Relaxed structures: I-42d AgInSe2(110) on Fm-3m PbSe(110)

1 cell of AgInSe2(110) on 2 of PbSe(110), with [1-1-1] along [1-1-2]; the film is strained by +4.3% and +0.3% in the plane and −2.8% along its normal. The learned potential PET-MAD placed the film on the substrate, for up to three pairs of terminations. DFT then relaxed up to 6 Å on each side of the interface, with the rest of the substrate held and the rest of the film rigid, and the same atoms of each slab alone.

The interface (11 Ag, 11 In, 22 Pb and 44 Se atoms), relaxed in r2SCAN+rVV10:
88
Lattice="4.3452 6.145 0 -4.3452 6.145 0 0 0 60.48" pbc="T T F"
Se -0.003 2.986 7.517
Se -0.003 9.132 7.517
Pb 0.002 0.197 7.555
Pb 0.002 6.342 7.555
Pb -2.175 3.083 9.461
Pb 2.17 3.083 9.461
Se -2.171 6.138 9.485
Se 2.174 6.138 9.485
Pb 0.001 0.026 11.868
Se 0.002 3.039 11.869
Pb 0.001 6.171 11.868
Se 0.002 9.184 11.869
Pb -2.173 3.072 13.951
Pb 2.173 3.072 13.951
Se -2.173 6.145 13.951
Se 2.173 6.145 13.951
Pb 0 0 16.123
Se 0 3.072 16.123
Pb 0 6.145 16.123
Se 0 9.217 16.123
Pb -2.173 3.072 18.296
Pb 2.173 3.072 18.296
Se -2.173 6.145 18.296
Se 2.173 6.145 18.296
Pb 0 0 20.468
Se 0 3.072 20.468
Pb 0 6.145 20.468
Se 0 9.217 20.468
Pb -2.173 3.072 22.641
Pb 2.173 3.072 22.641
Se -2.173 6.145 22.641
Se 2.173 6.145 22.641
Se 0.005 9.22 24.743
Se -0.003 3.067 24.786
Pb 0.008 6.195 24.764
Pb 4.332 6.152 24.761
Pb 2.125 3.14 27.016
Se -2.144 6.157 27.005
Se 2.146 6.156 26.984
Pb -2.144 3.109 27.053
Pb 0.035 0.189 29.041
Se 0.014 3.063 29.047
Pb -0.042 6.142 29.081
Se -0.022 9.145 29.111
Se -2.231 5.627 31.303
Se 2.289 5.441 31.454
In 0.168 10.073 31.545
Ag -0.104 4.017 31.609
Ag -2.091 6.966 33.53
In 2.262 6.997 33.53
Se 0.061 2.353 33.593
Se 0.103 8.478 33.564
Se 2.219 5.456 35.636
In 0.081 3.942 35.663
Se -2.061 5.444 35.679
Ag 0.073 10.124 35.654
Se 0.115 2.377 37.746
In -2.087 7.014 37.761
Ag 2.253 7.041 37.766
Se 0.054 8.527 37.77
Ag 0.083 3.974 39.86
Se 2.291 5.449 39.883
Se -2.118 5.455 39.856
In 0.088 10.083 39.867
Se 0.054 2.382 41.984
Ag -2.092 7.041 41.98
In 2.258 7.014 41.975
Se 0.115 8.522 41.96
In 0.088 3.938 44.081
Se -2.055 5.449 44.097
Se 2.227 5.455 44.07
Ag 0.083 10.119 44.074
Se 0.115 2.377 46.174
In -2.087 7.014 46.189
Ag 2.253 7.041 46.194
Se 0.054 8.527 46.198
Ag 0.118 3.965 48.319
Se -2.115 5.415 48.279
Se 2.309 5.47 48.302
In 0.065 10.061 48.303
Se 0.091 8.418 50.337
Se 0.248 2.289 50.399
In 2.352 7.091 50.375
Ag -1.997 6.626 50.644
In 0.024 4.438 51.814
Ag 0.316 10.557 51.825
Se 2.286 5.515 52.424
Se -1.961 5.431 52.951

The strained slab of I-42d AgInSe2(110) alone (11 Ag, 11 In and 22 Se atoms), relaxed in r2SCAN+rVV10:
44
Lattice="4.3452 6.145 0 -4.3452 6.145 0 0 0 35.84" pbc="T T F"
Se -2.23 5.422 6.943
Se 2.212 5.486 7.475
Ag -0.17 4.396 8.063
In 0.132 10.538 8.056
Ag -2.181 6.598 9.247
In 2.173 7.064 9.521
Se -0.071 8.405 9.491
Se 0.073 2.27 9.562
In 0.101 3.908 11.597
Se -2.061 5.412 11.624
Se 2.206 5.46 11.603
Ag 0.05 10.089 11.552
Se 0.101 2.369 13.695
In -2.101 7.005 13.71
Ag 2.239 7.032 13.715
Se 0.041 8.519 13.719
Ag 0.07 3.965 15.809
Se -2.132 5.446 15.805
Se 2.277 5.441 15.833
In 0.074 10.075 15.816
Se 0.041 2.374 17.933
Ag -2.106 7.032 17.929
In 2.245 7.005 17.924
Se 0.101 8.514 17.909
In 0.074 3.93 20.03
Se -2.068 5.441 20.047
Se 2.213 5.446 20.019
Ag 0.07 10.11 20.023
Se 0.101 2.369 22.123
In -2.101 7.005 22.138
Ag 2.239 7.032 22.143
Se 0.041 8.519 22.147
Se -2.128 5.407 24.228
Ag 0.105 3.957 24.268
Se 2.296 5.461 24.251
In 0.052 10.052 24.253
Se 0.234 2.281 26.348
In 2.339 7.083 26.324
Se 0.078 8.41 26.286
Ag -2.01 6.618 26.593
In 0.011 4.429 27.764
Ag 0.303 10.548 27.774
Se 2.273 5.507 28.373
Se -1.974 5.423 28.901
